Relaxed structures from a DFT study of trifluoroacetylacetone (enol) adsorbed on a free monolayer of MoS2

They can include metastable forms and reference structures, such as a clean host or a free molecule. Learned potentials proposed many of the starting structures, and made any amorphous part.

A slab (C5F3H5Mo16O2S32), relaxed in r2SCAN+rVV10 with the first atom held:
63
Lattice="12.6927 0 0 -6.3464 10.9922 0 0 0 24" pbc="T T F"
S 1.587 0.916 5
S 4.758 0.919 5.002
S 7.929 0.919 4.998
S 11.105 0.921 4.995
S -0.001 3.671 4.996
S 3.173 3.667 4.999
S 6.344 3.668 5
S 9.516 3.67 4.995
S -1.589 6.419 4.998
S 1.585 6.418 4.998
S 4.76 6.416 5
S 7.931 6.418 5
S -3.175 9.165 5.003
S -0.002 9.165 5.002
S 3.171 9.166 4.999
S 6.346 9.164 5.002
Mo 9.516 1.838 6.55
Mo 0 1.838 6.55
Mo 3.171 1.836 6.556
Mo 6.345 1.836 6.556
Mo -1.59 4.586 6.551
Mo 1.587 4.586 6.553
Mo 4.758 4.584 6.555
Mo 7.931 4.585 6.553
Mo -3.175 7.332 6.556
Mo -0.002 7.332 6.556
Mo 3.173 7.333 6.554
Mo 6.345 7.332 6.557
Mo -4.761 10.081 6.559
Mo -1.588 10.08 6.559
Mo 1.585 10.082 6.556
Mo 4.759 10.081 6.553
S 1.582 0.923 8.113
S 4.758 0.921 8.113
S 7.934 0.922 8.111
S 11.105 0.925 8.1
S -0.003 3.672 8.102
S 3.171 3.669 8.11
S 6.345 3.669 8.111
S 9.517 3.668 8.106
S -1.589 6.415 8.111
S 1.588 6.417 8.108
S 4.757 6.416 8.111
S 7.932 6.415 8.112
S -3.175 9.163 8.114
S -0.001 9.163 8.113
S 3.172 9.165 8.11
S 6.343 9.165 8.113
H 4.407 10.515 10.749
F 1.498 4.301 11.038
F 0.094 5.953 11.022
O 9.874 1.905 11.23
H 9.913 2.912 11.161
O -1.944 4.273 11.192
C 11.111 1.502 11.414
C -0.818 3.784 11.374
C -0.538 2.4 11.479
C 11.27 0.036 11.564
H 0.473 2.051 11.62
C 0.353 4.767 11.569
H 5.973 10.74 11.574
H 4.452 10.706 12.496
F 0.569 4.953 12.885

A slab (C5F3H5Mo16O2S32), relaxed in r2SCAN+rVV10 with the first atom held:
63
Lattice="12.6927 0 0 -6.3464 10.9922 0 0 0 24" pbc="T T F"
S 1.587 0.916 5
S 4.763 0.914 5.004
S 7.934 0.915 5.008
S 11.105 0.916 5.004
S -0.002 3.665 5.002
S 3.173 3.666 5
S 6.349 3.663 5.005
S 9.52 3.664 5.007
S -1.585 6.413 5.007
S 1.585 6.414 5.005
S 4.76 6.414 5.002
S 7.936 6.411 5.005
S -3.171 9.159 5.005
S 0 9.16 5.009
S 3.171 9.161 5.006
S 6.347 9.161 5.002
Mo 0 1.833 6.557
Mo 3.175 1.831 6.553
Mo 6.346 1.832 6.562
Mo 9.521 1.832 6.562
Mo -1.586 4.58 6.562
Mo 1.585 4.581 6.557
Mo 4.761 4.581 6.555
Mo 7.934 4.581 6.562
Mo -3.172 7.328 6.561
Mo 0.001 7.328 6.564
Mo 3.173 7.328 6.559
Mo 6.348 7.329 6.556
Mo -4.759 10.076 6.558
Mo -1.587 10.076 6.563
Mo 1.586 10.076 6.564
Mo 4.76 10.077 6.559
S 1.589 0.918 8.107
S 4.757 0.918 8.117
S 7.934 0.916 8.118
S 11.11 0.916 8.117
S 0.001 3.662 8.115
S 3.173 3.663 8.103
S 6.344 3.665 8.116
S 9.521 3.664 8.118
S -1.586 6.412 8.119
S 1.588 6.41 8.118
S 4.762 6.414 8.111
S 7.932 6.414 8.116
S -3.175 9.16 8.117
S -0.001 9.16 8.12
S 3.175 9.159 8.116
S 6.346 9.159 8.112
H 4.589 4.447 10.817
F -5.069 10.263 10.902
H 3.37 5.744 11.008
O 1.425 4.157 11.209
H 0.672 2.86 11.268
C 2.61 3.778 11.319
C 1.891 1.489 11.446
O 0.631 1.828 11.356
C 2.924 2.376 11.422
C 3.716 4.782 11.38
F -2.983 10.634 11.366
H 3.945 2.034 11.495
C 2.106 0.002 11.656
H 4.028 4.9 12.423
F -4.473 10.673 12.94

A slab (C5F3H5Mo16O2S32), relaxed in r2SCAN+rVV10 with the first atom held:
63
Lattice="12.6927 0 0 -6.3464 10.9922 0 0 0 24" pbc="T T F"
S 1.587 0.916 5
S 4.759 0.913 5.001
S 7.933 0.914 4.999
S 11.106 0.915 5
S 0 3.663 5.001
S 3.172 3.661 4.999
S 6.348 3.66 4.997
S 9.52 3.662 5
S -1.585 6.41 5.001
S 1.586 6.409 4.999
S 4.759 6.409 4.993
S 7.936 6.408 4.996
S -3.171 9.158 4.999
S 0 9.157 5.001
S 3.173 9.158 4.997
S 6.347 9.161 4.995
Mo 6.347 7.326 6.547
Mo 0.001 1.83 6.556
Mo 3.174 1.831 6.556
Mo 6.346 1.83 6.554
Mo 9.519 1.83 6.555
Mo -1.587 4.578 6.556
Mo 1.588 4.579 6.556
Mo 4.761 4.577 6.551
Mo 7.932 4.577 6.554
Mo -3.173 7.326 6.554
Mo 0.001 7.325 6.557
Mo 3.174 7.325 6.552
Mo -4.758 10.075 6.553
Mo -1.586 10.074 6.556
Mo 1.587 10.074 6.554
Mo 4.76 10.074 6.552
S 1.587 0.913 8.111
S 4.761 0.915 8.111
S 7.933 0.914 8.111
S 11.106 0.913 8.11
S 0.001 3.663 8.112
S 3.176 3.664 8.111
S 6.344 3.662 8.108
S 9.519 3.662 8.11
S -1.588 6.41 8.112
S 1.59 6.411 8.113
S 4.763 6.41 8.102
S 7.929 6.412 8.105
S -3.174 9.157 8.111
S 0.001 9.158 8.112
S 3.173 9.155 8.106
S 6.348 9.155 8.104
H 5.065 10.094 10.645
F 7.851 4.6 10.869
H 4.459 5.957 11.242
O 3.763 7.304 11.195
O 5.305 5.375 11.344
C 4.72 8.096 11.318
H 3.424 9.791 11.281
C 6.266 6.257 11.444
C 6.072 7.604 11.41
C 4.481 9.57 11.406
F 8.616 6.521 11.525
H 6.908 8.281 11.501
C 7.627 5.634 11.69
H 4.825 9.938 12.376
F 7.696 5.17 12.949
